Relaxed structures from a DFT study of the aqueous equilibrium [Au(H2O)4]³⁺ + SO4²⁻ ⇌ [Au(SO4)(H2O)3]⁺ + H2O; ligand, in any protonation state: sulfate

They can include metastable forms and fragments. Learned potentials proposed many of the starting structures.

A dissolved species (1 Au, 6 H, 7 O and 1 S atoms, charge +1, singlet), relaxed in B3LYP-D4 in a continuum of water:
15
pbc="F F F"
Au 0.216 -0.25 0.569
O -1.219 -0.323 -0.812
S -1.379 0.843 -1.836
O -1.366 2.102 -1.144
O -0.103 0.726 -2.732
O -2.505 0.515 -2.655
O -1.22 -0.679 1.988
O 1.527 0.319 -0.774
O 1.638 -0.229 2.03
H 0.709 0.62 -2.123
H -0.87 -1.162 2.762
H -1.958 -1.216 1.634
H 2.144 -0.425 -0.907
H 2.423 0.288 1.755
H 1.962 -1.129 2.245

A dissolved species (1 Au, 4 H, 6 O and 1 S atoms, charge +1, singlet), relaxed in B3LYP-D4 in a continuum of water:
12
pbc="F F F"
Au 0.104 -0.187 -0.202
O -1.444 -0.116 1.052
S -0.85 0.969 2.041
O 0.498 1.145 1.229
O -1.626 2.169 1.993
O -0.591 0.39 3.322
O 1.81 -0.117 -1.338
O -0.538 -1.652 -1.485
H -0.276 -1.487 -2.414
H 1.817 0.656 -1.939
H -1.514 -1.733 -1.481
H 2.61 -0.036 -0.778

A dissolved species (1 Au, 4 H, 6 O and 1 S atoms, charge +1, singlet), relaxed in B3LYP-D4 in a continuum of water:
12
pbc="F F F"
Au 0.183 -0.062 0.125
O -1.505 0.982 -0.056
S -2.386 -0.169 -0.695
O -1.219 -1.237 -0.672
O -3.435 -0.552 0.198
O -2.74 0.162 -2.04
O 1.415 1.323 0.997
O 1.728 -1.409 0.196
H 2.342 -1.301 -0.56
H 2.3 1.344 0.578
H 2.268 -1.31 1.007
H 1.05 2.229 0.922

A dissolved species (1 Au, 4 H, 6 O and 1 S atoms, charge +1, singlet), relaxed in B3LYP-D4 in a continuum of water:
12
pbc="F F F"
Au -0.09 0.129 -0.01
O 0.839 -1.278 -1.077
S 1.173 -2.254 0.123
O 0.48 -1.34 1.214
O 0.465 -3.488 -0.022
O 2.585 -2.314 0.343
O -0.519 1.443 -1.523
O -0.962 1.37 1.368
H -1.479 1.626 -1.596
H -0.084 2.31 -1.387
H -1.899 1.56 1.158
H -0.509 2.238 1.409

A dissolved species with 12 outer waters (1 Au, 30 H, 19 O and 1 S atoms, charge +1, singlet), relaxed in B3LYP-D4 in a continuum of water:
51
pbc="F F F"
Au -0.261 -1.477 -1.329
O -1.683 -2.098 -2.589
S -2.294 -1.06 -3.622
O -2.867 0.042 -2.848
O -1.166 -0.605 -4.46
O -3.274 -1.84 -4.351
O -1.401 -2.159 0.153
O 0.881 -0.914 -2.892
O 1.118 -0.899 0.012
H 0.243 -0.678 -3.635
H -1.025 -1.946 1.084
H -2.394 -1.742 0.136
H 1.533 -0.135 -2.737
H 0.932 0.102 0.163
H 2.102 -0.981 -0.327
O -1.665 1.934 -1.254
H -1.836 2.799 -1.655
H -2.03 1.266 -1.881
O -0.606 -1.697 2.555
H -0.396 -0.742 2.712
H -1.339 -1.905 3.154
O -2.892 1.25 1.135
H -2.158 1.083 1.749
H -2.46 1.578 0.312
O -3.669 -1.181 0.224
H -3.482 -0.28 0.6
H -4.185 -1.671 0.912
O 2.694 0.859 -2.65
H 2.981 1.24 -3.494
H 2.744 1.58 -1.97
O 0.538 1.577 0.303
H 1.326 2.082 -0.015
H -0.207 1.749 -0.324
O 3.538 -0.986 -0.713
H 3.927 -0.364 -0.047
H 3.507 -0.463 -1.54
O 2.904 2.548 -0.55
H 3.202 3.47 -0.57
H 3.491 2.067 0.087
O 0.142 0.903 2.87
H -0.313 1.549 3.431
H 0.214 1.306 1.969
O 4.263 0.9 1.128
H 5.177 1.056 1.411
H 3.747 0.696 1.955
O -5.09 -2.63 2.062
H -4.53 -3.28 2.516
H -5.466 -2.093 2.777
O 2.805 0.309 3.329
H 2.83 -0.646 3.498
H 1.848 0.523 3.217
